Relaxed structures: amorphous Ca70Ti20Zr10

A learned potential made each cell by melting and quenching, and DFT then relaxed it at 0 K.

A cell of the glass, with its volume free (Ca70Ti20Zr10), relaxed in r2SCAN:
100
Lattice="15.3161 0 0 0 15.3161 0 0 0 15.3161" pbc="T T T"
Ca 9.884 10.128 0.069
Ca 8.107 13.785 0.079
Ca 12.05 13.174 0.323
Ca 0.766 3.917 0.789
Ca 2.889 10.141 0.934
Ca 15.191 7.291 1.103
Ca 11.482 6.824 1.219
Ca 14.478 0.63 1.334
Ca 6.658 1.709 1.362
Ca 3.02 0.685 1.625
Ca 7.63 7.071 1.593
Ca 3.833 6.279 2.188
Ca 13.396 10.383 2.35
Ca 10.648 0.676 2.44
Ca 5.444 13.224 2.73
Ca 9.507 4.047 2.986
Ca 9.484 12.434 3.252
Ca 5.602 9.481 3.586
Ca 1.696 12.84 3.627
Ca 13.044 3.537 3.878
Ca 9.514 8.763 3.881
Ca 1.593 8.773 4.041
Ca 4.367 3.055 4.172
Ca 13.291 13.741 4.215
Ca 0.915 1.236 4.656
Ca 1.04 5.02 4.664
Ca 7.539 0.689 4.758
Ca 13.447 7.487 4.766
Ca 7.128 5.519 5.095
Ca 14.787 10.9 6.144
Ca 7.09 12.257 6.132
Ca 4.25 14.92 6.113
Ca 11.096 10.567 6.333
Ca 10.529 6.326 6.353
Ca 4.032 6.618 6.372
Ca 3.385 10.76 6.503
Ca 10.345 14.26 6.576
Ca 13.349 1.091 6.854
Ca 9.851 2.8 6.879
Ca 7.111 8.686 7
Ca 0.996 14.022 7.629
Ca 6.01 3.064 7.714
Ca 0.926 7.494 7.748
Ca 2.3 3.027 7.763
Ca 13.823 4.639 7.891
Ca 13.032 8.515 8.708
Ti 8.091 5.955 8.76
Ca 7.486 15.015 8.984
Ca 12.976 12.725 9.139
Zr 9.817 8.15 9.17
Ca 9.136 11.463 9.288
Zr 5.539 6.025 9.42
Zr 10.691 5.036 9.503
Ti 2.742 5.687 9.503
Ca 5.064 11.555 9.466
Ti 3.904 8.221 9.667
Ca 0.926 10.411 9.679
Ca 11.14 0.867 9.946
Ca 3.915 0.288 10.01
Ti 7.069 8.433 10.038
Ca 15.097 1.791 10.128
Ca 8.201 3.184 10.678
Zr 4.517 3.619 10.879
Ti 14.624 5.707 11.026
Ti 11.898 6.776 11.092
Ti 8.934 6.797 11.312
Ti 1.565 7.558 11.294
Ti 11.55 9.573 11.48
Ca 1.336 13.588 11.451
Zr 12.396 3.619 11.713
Zr 1.748 4.27 11.661
Ti 3.923 6.172 11.827
Ti 14.108 8.307 11.783
Ti 6.574 5.56 12.122
Ti 5.64 8.274 12.134
Zr 8.856 9.639 12.121
Ca 6.904 12.681 12.139
Ca 10.541 12.885 12.329
Ca 3.183 10.399 12.474
Ca 14.003 11.487 12.496
Ti 10.386 5.021 12.558
Ti 14.717 3.659 12.918
Ca 13.523 0.256 13.023
Ca 6.08 1.158 12.968
Ca 1.889 1.302 13.387
Ti 13.121 6.061 13.41
Ti 0.514 6.158 13.404
Ti 10.657 7.603 13.44
Ca 9.901 1.263 13.621
Ti 7.888 7.543 13.604
Ti 0.507 8.959 13.689
Zr 2.788 7.51 14.198
Zr 12.929 9.082 14.27
Ca 4.015 4.022 14.409
Ca 4.112 13.555 14.398
Zr 5.463 6.911 14.52
Ca 8.125 4.414 14.673
Ca 6.308 10.204 14.947
Ca 12.255 3.492 15.232
Ca 0.49 12.686 15.278

A cell of the glass, with its volume free (Ca70Ti20Zr10), relaxed in r2SCAN:
100
Lattice="15.3134 0 0 0 15.3134 0 0 0 15.3134" pbc="T T T"
Ca 9.361 11.299 0.023
Zr 12.403 14.344 0.018
Ti 1.087 8.167 0.275
Ti 12.861 11.222 0.753
Ca 15.285 4.721 0.891
Ti 13.798 8.632 1.131
Ti 0.264 10.843 1.307
Ca 11.806 5.643 1.577
Ca 3.259 13.224 2.266
Ca 12.674 1.655 2.351
Ca 3.679 5.32 2.409
Ca 5.307 1.631 2.506
Ca 9.018 1.926 2.548
Ca 10.661 9.139 2.546
Ca 7.804 5.775 2.638
Ca 3.072 9.503 2.618
Ca 7.073 13.354 2.585
Ca 14.698 13.825 2.601
Ca 1.504 1.706 2.758
Ca 6.955 9.462 2.853
Ca 10.885 13.447 2.854
Ca 0.398 6.995 3.428
Ca 13.881 10.302 4.022
Ca 14.023 3.753 4.837
Ca 12.384 7.072 4.982
Ca 10.152 4.182 5.327
Ca 6.304 3.923 5.445
Ca 1.517 12.234 5.388
Ca 4.817 7.536 5.501
Ca 9.315 11.58 5.494
Ca 7.564 0.21 5.64
Ca 11.313 0.699 5.56
Ca 2.41 4.02 5.603
Ca 3.777 0.224 5.658
Ca 5.337 11.699 5.658
Ca 8.752 7.764 5.875
Ca 15.239 0.418 5.981
Ca 12.81 12.832 6.318
Ca 1.185 8.675 6.497
Ca 14.516 5.83 7.84
Ca 12.307 9.195 7.911
Ca 9.778 14.179 8.332
Ca 12.55 2.547 8.43
Ca 5.08 2.462 8.564
Ca 8.804 2.618 8.581
Ca 2.893 5.921 8.694
Ca 10.744 5.913 8.727
Ca 7.867 10.347 8.716
Ca 6.701 6.273 8.752
Ca 3.907 9.858 8.758
Ca 15.133 11.342 8.758
Ca 2.446 13.867 8.81
Ca 1.388 2.375 8.9
Ca 6.162 14.004 8.903
Ca 13.978 14.742 9.428
Ti 0.467 8.206 9.87
Ca 11.612 11.867 10.255
Ti 14.5 3.952 10.459
Zr 13.239 6.623 11.129
Zr 1.711 10.515 11.246
Ti 0.74 5.902 11.343
Ti 2.757 7.745 11.326
Ti 11.881 4.003 11.361
Ca 10.072 8.584 11.37
Ti 13.534 9.37 11.377
Ca 10.724 0.317 11.594
Ca 3.603 0.805 11.617
Ti 0.477 0.976 11.706
Ca 7.21 1.317 11.742
Ca 4.588 4.792 11.841
Ca 8.643 5.002 11.811
Ti 13.439 1.984 11.9
Ca 6.03 8.627 11.856
Ca 4.443 12.233 11.886
Zr 1.11 13.481 11.909
Ti 14.468 11.664 12.012
Ca 8.242 12.549 11.983
Ti 1.234 3.463 12.286
Ti 0.542 8.384 12.564
Zr 13.682 14.491 12.614
Ti 14.033 4.583 12.968
Zr 11.552 6.065 13.475
Zr 12.042 12.126 13.488
Ti 3.009 9.028 13.617
Zr 1.969 6.176 13.826
Zr 12.087 9.058 14.024
Ti 14.251 7.008 14.182
Zr 1.929 11.47 14.213
Ca 11.091 2.787 14.324
Ti 14.699 10.052 14.342
Ti 14.701 12.799 14.618
Ca 5.571 14.748 14.632
Ca 14.729 1.563 14.725
Ca 1.945 14.815 14.701
Ca 3.302 2.9 14.812
Ca 8.771 7.559 14.815
Ca 7.103 3.523 14.922
Ca 9.124 14.95 14.936
Ca 5.098 7.04 15.108
Ca 5.444 10.956 15.143

A cell of the glass, with its volume free (Ca70Ti20Zr10), relaxed in r2SCAN:
100
Lattice="15.3408 0 0 0 15.3408 0 0 0 15.3408" pbc="T T T"
Ca 11.04 7.802 0.092
Ti 6.866 0.405 0.502
Ca 1.06 1.818 0.465
Ti 9.471 4.768 0.735
Zr 7.02 3.312 0.843
Ca 3.708 14.656 0.809
Ca 12.338 2.092 1.391
Ca 1.614 11.474 1.37
Ti 8.238 13.352 1.426
Ca 1.173 5.46 1.462
Ti 9.51 15.29 1.528
Ca 14.481 8.729 1.636
Ca 8.153 9.913 1.746
Ca 11.444 12.118 2.022
Ca 4.206 2.623 2.355
Ca 3.444 8.389 2.397
Ca 14.32 14.568 2.463
Ca 12.547 5.443 2.655
Ca 7.265 6.185 2.693
Ca 5.308 11.951 2.87
Ca 9.317 2.828 3.326
Ca 6.87 0.104 3.874
Ca 0.308 2.777 3.868
Ca 11.439 8.868 4.202
Ca 2.15 14.088 4.208
Ca 3.701 5.512 4.516
Ca 14.591 11.373 4.466
Ca 11.138 14.975 4.603
Ca 0.146 7.291 4.826
Ca 8.749 12.008 4.917
Ca 6.42 8.757 5.16
Ca 2.756 10.369 5.464
Ca 3.436 1.652 5.797
Ca 12.433 3.019 5.812
Ca 6.589 3.692 5.769
Ca 9.745 5.663 5.941
Ca 14.635 0.247 6.543
Ca 5.058 13.247 6.486
Zr 9.455 1.565 6.921
Ca 1.109 4.415 7.011
Ca 12.336 12.448 7.124
Ca 3.218 7.499 7.58
Ca 10.105 9.209 7.703
Ca 13.024 6.207 7.821
Ca 1.268 12.8 7.909
Ca 14.746 9.502 7.955
Ca 6.277 1.065 8.262
Zr 11.396 0.189 8.351
Ca 6.876 6.571 8.373
Ca 6.402 10.373 8.417
Ca 8.712 13.406 8.435
Ti 8.633 3.755 8.492
Ti 11.129 3.284 8.863
Ca 2.24 1.015 9.011
Ca 4.192 4.156 9.359
Ca 14.612 2.946 9.554
Zr 10.106 6.023 9.693
Ti 9.223 1.372 9.908
Ca 3.142 10.187 9.965
Ca 4.423 13.748 10.115
Ca 0.72 6.705 10.4
Ca 14.13 14.413 10.462
Ti 7.104 3.209 10.577
Ca 11.551 11.492 10.58
Zr 11.946 1.647 10.827
Ca 8.784 8.831 11.237
Zr 12.341 4.726 11.279
Zr 10.45 14.472 11.261
Ti 9.657 3.748 11.353
Ti 7.731 5.752 11.433
Ca 12.614 8.115 11.35
Ca 0.038 11.003 11.361
Zr 7.469 14.779 11.358
Ti 5.196 1.504 11.527
Ca 4.727 7.333 11.629
Ca 6.57 11.57 11.919
Ca 2.298 0.471 12.542
Ti 5.645 4.031 12.516
Ti 10.113 6.103 12.575
Ti 10.123 1.362 12.845
Ca 2.217 4.095 12.752
Ti 7.414 1.709 13.073
Ca 13.984 2.086 13.249
Ca 3.175 12.259 13.29
Ti 5.694 14.918 13.405
Ti 8.205 4.293 13.703
Ca 1.592 8.457 13.912
Zr 11.204 3.975 14.033
Ca 9.522 11.532 13.985
Ca 14.022 5.888 14.107
Ca 13.238 10.689 14.203
Ti 8.566 14.697 14.174
Ti 4.911 2.083 14.302
Ca 15.276 13.743 14.326
Ca 7.611 7.254 14.396
Ca 11.82 14.554 14.465
Ca 5.092 9.737 14.83
Zr 6.405 12.849 15.043
Ca 4.601 5.578 15.244
Ti 9.321 2.086 15.289

A cell of the glass, with its volume free (Ca70Ti20Zr10), relaxed in r2SCAN:
100
Lattice="15.3188 0 0 0 15.3188 0 0 0 15.3188" pbc="T T T"
Ca 9.794 4.983 0.193
Ca 13.403 14.732 0.483
Zr 10.818 10.982 0.672
Ca 4.266 1.663 0.78
Ca 3.089 5.396 0.773
Ca 0.763 8.509 0.778
Ca 6.963 13.857 1.448
Ca 12.919 6.134 1.743
Ca 6.352 7.803 1.827
Ti 8.264 10.409 1.932
Ti 0.774 13.147 2.008
Ca 6.665 4.179 2.072
Ti 12.853 9.503 2.125
Zr 10.103 8.277 2.221
Ca 9.306 1.497 2.322
Ti 12.85 12.166 2.341
Zr 10.545 13.672 2.643
Ca 12.976 2.442 2.679
Zr 5.457 11.07 2.715
Ca 1.268 1.03 2.823
Ti 2.228 10.918 2.887
Ti 15.016 11.004 2.942
Zr 3.522 13.456 2.909
Ti 10.745 10.844 3.412
Ca 0.465 5.208 3.524
Ca 3.236 7.978 3.749
Ti 14.763 8.39 3.678
Ca 9.857 5.091 3.821
Ti 8.266 12.12 3.837
Ca 5.936 0.808 3.895
Ca 3.744 3.805 4.26
Ti 8.436 9.125 4.438
Ti 12.01 8.028 4.585
Ca 13.771 14.242 4.631
Ti 1.308 12.669 4.703
Ti 13.201 10.33 4.886
Ti 3.677 11.121 4.969
Zr 5.809 13.028 5.192
Zr 8.686 14.518 5.244
Ca 6.429 6.588 5.314
Ti 10.867 12.716 5.325
Ti 6.298 10.322 5.399
Zr 1.086 9.955 5.489
Ca 11.222 1.515 5.654
Ca 12.853 5.201 5.851
Ca 3.099 0.003 5.987
Ca 7.689 3.023 5.994
Ti 10.467 9.994 5.95
Ca 0.223 2.566 6.182
Ti 14.414 8.117 6.244
Zr 9.869 7.14 6.359
Ti 8.417 11.864 6.389
Ca 1.777 6.201 6.846
Ti 12.268 8.665 7.287
Zr 8.029 9.052 7.396
Ca 4.414 8.772 7.661
Ca 13.902 11.542 7.717
Ca 4.191 3.31 7.841
Ca 6.672 0.082 7.912
Ca 2.549 12.266 7.862
Ca 10.584 14.479 8.166
Ca 10.145 4.236 8.374
Ca 6.111 11.849 8.428
Ca 15.112 14.878 8.373
Ca 7.036 5.902 8.755
Ca 10.285 11.104 8.934
Ca 12.969 2.344 8.989
Ca 13.814 6.37 9.09
Ca 1.168 9.059 9.32
Ca 1.002 3.693 9.819
Ca 10.381 7.667 9.959
Ca 3.199 0.099 10.096
Ca 3.839 6.233 10.634
Ca 6.277 2.543 10.813
Ca 6.928 8.944 10.981
Ca 9.995 1.42 11.117
Ca 13.409 9.722 11.064
Ca 7.931 13.52 11.162
Ca 4.014 11.259 11.415
Ca 0.703 12.694 11.52
Ca 12.343 13.626 11.505
Ca 9.034 4.98 11.97
Ca 14.653 1.173 12.072
Ca 12.737 4.676 12.124
Ca 10.115 10.75 12.531
Ca 0.655 6.675 12.678
Ca 3.03 2.984 12.823
Ca 5.065 14.593 13.233
Ca 5.96 5.217 13.765
Ca 4.144 8.433 14.016
Ca 12.173 7.975 14.128
Ca 7.651 1.834 14.276
Ca 6.751 11.268 14.344
Ca 11.567 2.088 14.4
Ca 8.476 8.132 14.388
Ca 9.865 13.999 14.456
Ca 1.541 15.012 14.541
Ca 14.211 11.399 14.742
Ca 15.248 3.432 15.134
Ca 3.035 11.787 15.214

A cell of the glass, with its volume free (Ca70Ti20Zr10), relaxed in r2SCAN:
100
Lattice="15.3258 0 0 0 15.3258 0 0 0 15.3258" pbc="T T T"
Zr 10.856 5.526 0.22
Ca 14.022 12.465 0.311
Zr 0.293 3.528 0.5
Ti 5.988 7.54 0.485
Ca 5.834 13.065 0.52
Ca 1.804 14.885 0.516
Ti 12.749 3.4 0.678
Ti 1.236 6.543 0.89
Ca 11.315 14.864 1.048
Ca 9.608 2.686 1.347
Ti 8.102 9.167 1.437
Ti 5.123 9.95 1.393
Ti 8.282 6.365 1.748
Ca 2.121 10.873 1.745
Ti 10.667 7.735 1.819
Ca 5.673 1.38 1.877
Ti 3.46 7.852 1.914
Ti 5.533 5.059 2.105
Ca 14.328 8.9 2.186
Ti 2.945 4.999 2.255
Zr 12.895 5.72 2.445
Ca 14.191 0.971 2.581
Ca 11.172 10.922 2.96
Ti 10.189 5.438 3.192
Ti 6.507 8.306 3.186
Ca 8.42 14.753 3.391
Ca 2.455 1.57 3.6
Ca 0.14 4.344 3.709
Ca 7.37 11.279 3.801
Ca 4.213 13.247 3.794
Ca 7.829 3.096 4.046
Ti 9.032 7.807 4.031
Ca 0.044 13.128 4.144
Ti 4.629 4.019 4.242
Zr 4.283 9.586 4.232
Ti 4.547 6.687 4.335
Ca 11.663 2.725 4.414
Ti 7.137 5.895 4.371
Ca 1.364 7.533 4.536
Ca 12.266 7.679 4.995
Ca 11.689 13.919 5.151
Ti 6.565 8.146 5.719
Ca 5.495 1.113 5.773
Ca 15.083 1.313 6.354
Ca 9.668 5.688 6.585
Ca 9.47 10.165 6.567
Ca 13.451 10.731 6.618
Ca 1.93 10.843 6.553
Ca 2.367 4.135 6.802
Ca 13.562 4.774 6.767
Ca 2.694 14.5 6.792
Ca 5.629 11.19 7.245
Ca 8.09 13.946 7.206
Ca 8.863 2.231 7.305
Ca 5.978 4.719 7.33
Ca 3.885 7.797 7.705
Ca 12.016 0.769 7.93
Ca 0.054 7.671 8.193
Ca 14.869 13.465 8.666
Ca 11.674 8.079 8.917
Ca 7.731 7.662 9.032
Ca 10.991 12.569 9.116
Ca 5.783 0.943 9.468
Ca 11.619 4.049 9.722
Ca 1.907 1.109 9.864
Ca 3.677 13.169 9.949
Ca 0.286 4.289 10.176
Ca 1.424 10.406 10.316
Ca 9.453 0.494 10.534
Ca 7.91 3.937 10.703
Ca 5.255 9.882 10.819
Ca 13.641 1.101 11.111
Ca 13.313 10.733 11.325
Ca 2.713 7.234 11.402
Ca 4.015 3.846 11.558
Ca 7.186 12.964 11.645
Ca 9.37 9.96 11.655
Ca 14.055 7.069 11.762
Ca 10.466 6.355 12.214
Ca 0.47 13.815 12.486
Ca 6.24 6.936 12.575
Ca 11.579 13.748 12.802
Ca 4.272 0.118 12.93
Ti 0.885 2.263 13.179
Ca 10.84 2.531 13.324
Zr 13.838 3.841 13.291
Zr 1.257 5.185 13.603
Ca 3.443 11.627 13.56
Ca 0.636 9.064 14.096
Ca 7.949 0.341 14.158
Zr 6.513 9.909 14.243
Ca 12.04 9.171 14.545
Zr 13.996 1.17 14.562
Ca 7.185 4.236 14.569
Ti 3.863 8.522 14.583
Zr 8.865 7.994 14.66
Ca 3.481 2.906 15.143
Zr 13.92 6.085 15.129
Ca 9.293 11.783 15.109
Ti 3.831 5.95 15.171

A cell of the glass, with its volume free (Ca70Ti20Zr10), relaxed in r2SCAN:
100
Lattice="15.3234 0 0 0 15.3234 0 0 0 15.3234" pbc="T T T"
Ca 12.395 13.179 0.032
Ca 9.309 7.027 0.236
Ca 12.747 4.715 0.339
Ca 0.833 6.639 0.404
Ca 15.285 11.061 0.555
Ca 9.008 13.857 0.951
Ca 6 0.535 1.241
Ca 4.977 7.267 1.305
Ca 0.273 2.331 1.441
Ca 6.956 10.572 1.361
Ca 11.992 1.206 1.599
Ca 10.77 10.38 1.786
Ca 3.551 12.78 2.23
Ca 6.504 4.173 2.487
Ca 13.148 7.792 2.712
Ca 15.198 14.33 2.792
Ca 10.286 4.509 3.291
Ca 2.007 9.016 3.261
Ca 3.276 1.253 3.43
Ca 2.591 4.933 3.528
Ca 8.062 7.768 3.707
Ca 14.327 4.564 3.812
Ca 11.698 13.462 3.9
Ca 8.859 1.002 4.069
Ca 8.562 12.017 4.44
Ca 5.155 10.479 4.653
Ca 14.319 10.965 4.75
Ca 12.589 1.677 5.073
Ca 5.857 14.387 5.097
Ca 10.843 9.265 5.512
Ca 4.82 6.924 5.581
Ca 5.838 2.902 5.845
Ca 2.05 13.289 5.846
Ca 0.682 1.606 5.916
Ca 15.292 7.426 6.037
Ca 11.887 5.947 6.254
Ti 13.708 14.097 6.615
Ca 8.269 5.741 6.978
Zr 11.731 11.89 6.982
Zr 10.8 14.698 7.14
Ca 7.563 9.348 7.374
Ca 2.29 9.898 7.419
Ca 10.151 2.648 7.54
Ca 2.692 4.509 7.451
Zr 8.785 12.458 7.62
Ca 14.376 4.281 7.755
Ca 5.159 12.25 7.923
Ti 14.942 12.093 7.952
Ca 3.505 0.824 8.278
Ti 13.338 0.964 8.388
Ti 10.706 7.711 8.436
Zr 13.186 9.287 8.408
Ti 0.411 14.781 8.479
Ca 7.512 0.173 8.691
Ti 12.674 13.516 9.043
Ti 10.783 5.187 9.313
Ca 4.886 7.269 9.378
Zr 10.25 10.566 9.415
Ca 6.224 3.824 9.478
Ti 12.934 6.589 9.548
Ti 0.228 2.072 9.614
Ti 1.829 12.773 9.556
Ca 1.081 7.321 9.659
Ti 10.016 13.564 9.734
Ti 11.357 0.468 10.041
Ti 12.763 3.151 10.152
Ti 0.114 10.781 10.339
Ti 12.685 11.164 10.543
Ca 8.431 7.369 10.608
Ca 7.394 11.591 10.703
Ti 11.505 8.564 10.82
Ti 14.755 13.4 10.779
Ca 4.595 14.104 11.029
Ti 13.887 0.744 11.088
Ca 9.227 2.835 11.143
Ca 2.917 3.564 11.114
Ca 3.736 10.353 11.118
Ti 14.014 8.782 11.197
Zr 1.47 15.313 11.253
Zr 11.955 13.627 11.962
Ca 14.728 5.625 12.195
Ca 11.16 5.598 12.446
Zr 1.408 12.35 12.643
Ca 8.738 14.726 12.645
Zr 0.844 9.34 12.733
Ti 14.03 11.443 12.737
Ca 5.717 1.601 12.852
Ca 3.331 6.839 12.888
Ca 10.179 10.851 13.101
Ca 0.2 2.487 13.226
Ca 11.945 1.639 13.314
Ca 6.664 5.154 13.311
Ca 6.617 8.971 13.371
Zr 14.707 14.446 13.402
Ca 5.713 12.827 14.117
Ca 12.9 8.527 14.208
Ca 2.564 15.102 14.729
Ca 3.322 10.071 14.959
Ca 3.543 3.664 15.249
Ca 8.913 2.737 15.258
